Relaxed crystal structures

Gd2GeMoO8 (I-4), relaxed in r2SCAN:
{"group": "I-4", "cell": {"a": 5.143, "c": 11.193}, "sites": [["Gd", "2a", 0, 0, 0], ["Gd", "2c", 0, 0.5, 0.25], ["Ge", "2b", 0, 0, 0.5], ["Mo", "2d", 0, 0.5, 0.75], ["O", "8g", 0.1522, 0.2444, 0.8312], ["O", "8g", 0.1632, 0.759, 0.4141]]}

LiGdW2O8 (I-4), relaxed in r2SCAN:
{"group": "I-4", "cell": {"a": 5.19, "c": 11.118}, "sites": [["Li", "2a", 0, 0, 0], ["Gd", "2c", 0, 0.5, 0.25], ["W", "2b", 0, 0, 0.5], ["W", "2d", 0, 0.5, 0.75], ["O", "8g", 0.1592, 0.2557, 0.8361], ["O", "8g", 0.1559, 0.759, 0.4109]]}

LiScW2O8 (P2), relaxed in r2SCAN:
{"group": "P2", "cell": {"a": 4.778, "b": 5.768, "c": 4.937, "beta": 90.66}, "sites": [["W", "1a", 0, 0.18, 0], ["W", "1b", 0, 0.8184, 0.5], ["Sc", "1c", 0.5, 0.6576, 0], ["Li", "1d", 0.5, 0.2859, 0.5], ["O", "2e", 0.2226, 0.8835, 0.1869], ["O", "2e", 0.2028, 0.0953, 0.6915], ["O", "2e", 0.2543, 0.3714, 0.1451], ["O", "2e", 0.2493, 0.6255, 0.6525]]}

LiCrW2O8 (P2), relaxed in r2SCAN:
{"group": "P2", "cell": {"a": 4.601, "b": 5.655, "c": 4.876, "beta": 90.05}, "sites": [["W", "1a", 0, 0.18, 0], ["W", "1b", 0, 0.8148, 0.5], ["Cr", "1c", 0.5, 0.6436, 0], ["Li", "1d", 0.5, 0.3106, 0.5], ["O", "2e", 0.2342, 0.8778, 0.1784], ["O", "2e", 0.2048, 0.0984, 0.684], ["O", "2e", 0.2596, 0.3811, 0.1461], ["O", "2e", 0.2579, 0.6252, 0.6677]]}

LiAlW2O8 (P2), relaxed in r2SCAN:
{"group": "P2", "cell": {"a": 4.536, "b": 5.592, "c": 4.837, "beta": 90.03}, "sites": [["W", "1a", 0, 0.18, 0], ["W", "1b", 0, 0.8091, 0.5], ["Al", "1c", 0.5, 0.6465, 0], ["Li", "1d", 0.5, 0.314, 0.5], ["O", "2e", 0.2407, 0.8682, 0.1758], ["O", "2e", 0.2052, 0.0962, 0.6814], ["O", "2e", 0.2639, 0.3833, 0.143], ["O", "2e", 0.2631, 0.6229, 0.6757]]}

MgPt2WO8 (C2/m), no spin, relaxed in r2SCAN:
{"group": "C2/m", "cell": {"a": 10.084, "b": 6.118, "c": 4.401, "beta": 89.12}, "sites": [["Mg", "2c", 0, 0, 0.5], ["W", "2b", 0, 0.5, 0], ["Pt", "4e", 0.25, 0.25, 0], ["O", "4i", 0.167, 0, 0.2295], ["O", "4i", 0.165, 0.5, 0.2315], ["O", "8j", 0.9205, 0.2734, 0.2436]]}

BiPt2ScO8 (C2/m), relaxed in r2SCAN:
{"group": "C2/m", "cell": {"a": 10.75, "b": 6.218, "c": 4.313, "beta": 90.69}, "sites": [["Sc", "2c", 0, 0, 0.5], ["Bi", "2b", 0, 0.5, 0], ["Pt", "4e", 0.25, 0.25, 0], ["O", "4i", 0.1687, 0, 0.2274], ["O", "4i", 0.1787, 0.5, 0.2272], ["O", "8j", 0.9082, 0.2531, 0.2544]]}

LiAuTe2O8 (C2/m), no spin, relaxed in r2SCAN:
{"group": "C2/m", "cell": {"a": 11.738, "b": 6.022, "c": 4.826, "beta": 72.24}, "sites": [["Li", "2c", 0, 0, 0.5], ["Au", "2b", 0, 0.5, 0], ["Te", "4e", 0.25, 0.25, 0], ["O", "4i", 0.1692, 0, 0.2596], ["O", "4i", 0.1852, 0.5, 0.264], ["O", "8j", 0.8815, 0.2599, 0.1498]]}

NaAuTe2O8 (C2/m), relaxed in r2SCAN:
{"group": "C2/m", "cell": {"a": 11.623, "b": 5.963, "c": 4.876, "beta": 87.64}, "sites": [["Na", "2c", 0, 0, 0.5], ["Au", "2b", 0, 0.5, 0], ["Te", "4e", 0.25, 0.25, 0], ["O", "4i", 0.1918, 0, 0.2344], ["O", "4i", 0.2088, 0.5, 0.2478], ["O", "8j", 0.897, 0.263, 0.161]]}

NaPt2IO8 (C2/m), relaxed in r2SCAN:
{"group": "C2/m", "cell": {"a": 10.495, "b": 6.228, "c": 4.715, "beta": 89.26}, "sites": [["Na", "2c", 0, 0, 0.5], ["I", "2b", 0, 0.5, 0], ["Pt", "4e", 0.25, 0.25, 0], ["O", "4i", 0.1768, 0, 0.2077], ["O", "4i", 0.1644, 0.5, 0.2155], ["O", "8j", 0.9155, 0.2836, 0.2143]]}

LiAlRe2O8 (Cmmm), relaxed in r2SCAN:
{"group": "Cmmm", "cell": {"a": 6.735, "b": 6.323, "c": 5.738}, "sites": [["Re", "4k", 0, 0, 0.2648], ["Li", "2b", 0.5, 0, 0], ["Al", "2c", 0.5, 0, 0.5], ["O", "4g", 0.1798, 0, 0], ["O", "4h", 0.2191, 0, 0.5], ["O", "8n", 0, 0.2871, 0.2752]]}

LiAlOs2O8 (Cmmm), relaxed in r2SCAN:
{"group": "Cmmm", "cell": {"a": 6.268, "b": 6.19, "c": 6.24}, "sites": [["Os", "4k", 0, 0, 0.2461], ["Li", "2b", 0.5, 0, 0], ["Al", "2c", 0.5, 0, 0.5], ["O", "4g", 0.1923, 0, 0], ["O", "4h", 0.2042, 0, 0.5], ["O", "8n", 0, 0.2866, 0.2761]]}

LiMgOs2O8 (Cmmm), relaxed in r2SCAN:
{"group": "Cmmm", "cell": {"a": 6.655, "b": 6.469, "c": 6.078}, "sites": [["Os", "4k", 0, 0, 0.254], ["Li", "2b", 0.5, 0, 0], ["Mg", "2c", 0.5, 0, 0.5], ["O", "4g", 0.1768, 0, 0], ["O", "4h", 0.1977, 0, 0.5], ["O", "8n", 0, 0.2748, 0.2614]]}

NaScW2O8 (P2), relaxed in r2SCAN:
{"group": "P2", "cell": {"a": 4.894, "b": 5.807, "c": 5.024, "beta": 91.08}, "sites": [["W", "1a", 0, 0.18, 0], ["W", "1b", 0, 0.8187, 0.5], ["Sc", "1c", 0.5, 0.6683, 0], ["Na", "1d", 0.5, 0.3003, 0.5], ["O", "2e", 0.2267, 0.8816, 0.1939], ["O", "2e", 0.1867, 0.0889, 0.6973], ["O", "2e", 0.2503, 0.3763, 0.1253], ["O", "2e", 0.2467, 0.6311, 0.6551]]}
